Relaxed structures: F-43m InSb(110) on Pm-3m Ca3SnO(110)

1 cell of InSb(110) on 1 of Ca3SnO(110), with [1-10] along [001]; the film is strained by +4.2% and +4.2% in the plane and −2.8% along its normal. The learned potential PET-MAD placed the film on the substrate, for up to three pairs of terminations. DFT then relaxed up to 6 Å on each side of the interface, with the rest of the substrate held and the rest of the film rigid, and the same atoms of each slab alone.

The interface (21 Ca, 10 In, 7 O, 10 Sb and 7 Sn atoms), relaxed in r2SCAN+rVV10:
55
Lattice="4.8088 0 0 0 6.8006 0 0 0 57.6" pbc="T T F"
Ca 2.397 5.445 6.514
Ca 4.806 3.309 7.824
O 2.398 3.603 7.868
Sn 4.805 6.731 7.92
Ca 2.404 1.62 9.356
Ca 2.404 5.021 9.698
Ca 4.808 0.031 11.261
Sn 4.806 3.364 11.278
O 2.401 6.799 11.291
Ca 2.404 1.7 12.95
Ca 2.404 5.101 12.95
Sn 0 0 14.65
Ca 0 3.4 14.65
O 2.404 3.4 14.65
Ca 2.404 1.7 16.35
Ca 2.404 5.101 16.35
Ca 0 0 18.05
O 2.404 0 18.05
Sn 0 3.4 18.05
Ca 2.404 1.7 19.75
Ca 2.404 5.101 19.75
Sn 0 0 21.45
Ca 0 3.4 21.45
O 2.404 3.4 21.45
Ca 2.404 1.7 23.151
Ca 2.404 5.101 23.151
Ca 0.001 0.016 24.839
Sn 0.001 3.393 24.814
O 2.405 0.003 24.858
Ca 2.407 5.052 26.515
Ca 2.407 1.658 26.628
Ca 0.004 3.258 28.139
O 2.408 3.452 28.052
Sn 0.002 6.677 28.35
Ca 2.41 4.566 30.075
In 2.413 1.023 30.159
Sb 0.009 2.675 31.168
Sb 2.417 6.478 32.825
In 0.013 4.857 32.983
In 2.418 1.437 35.181
Sb 0.012 3.073 35.181
In 0.013 4.837 37.424
Sb 2.416 6.473 37.425
In 2.418 1.437 39.667
Sb 0.012 3.073 39.667
In 0.013 4.837 41.91
Sb 2.416 6.473 41.911
In 2.418 1.437 44.153
Sb 0.012 3.073 44.154
In 0.013 4.837 46.396
Sb 2.416 6.473 46.397
Sb 0.016 3.018 48.622
In 2.424 1.404 48.683
In 0.004 5.299 50.273
Sb 2.408 6.62 51.066

The strained slab of F-43m InSb(110) alone (10 In and 10 Sb atoms), relaxed in r2SCAN+rVV10:
20
Lattice="4.8088 0 0 0 6.8006 0 0 0 33.6" pbc="T T F"
Sb 0.013 3.182 6.521
In 2.414 1.861 7.317
In 0.014 4.76 8.904
Sb 2.42 6.377 8.968
In 2.415 1.394 11.194
Sb 0.009 3.03 11.195
In 0.011 4.794 13.438
Sb 2.413 6.43 13.438
In 2.415 1.394 15.681
Sb 0.009 3.03 15.681
In 0.011 4.794 17.924
Sb 2.413 6.43 17.924
In 2.415 1.394 20.167
Sb 0.009 3.03 20.167
In 0.011 4.794 22.41
Sb 2.413 6.43 22.41
Sb 0.013 2.975 24.636
In 2.422 1.36 24.696
In 0.001 5.256 26.286
Sb 2.405 6.577 27.079
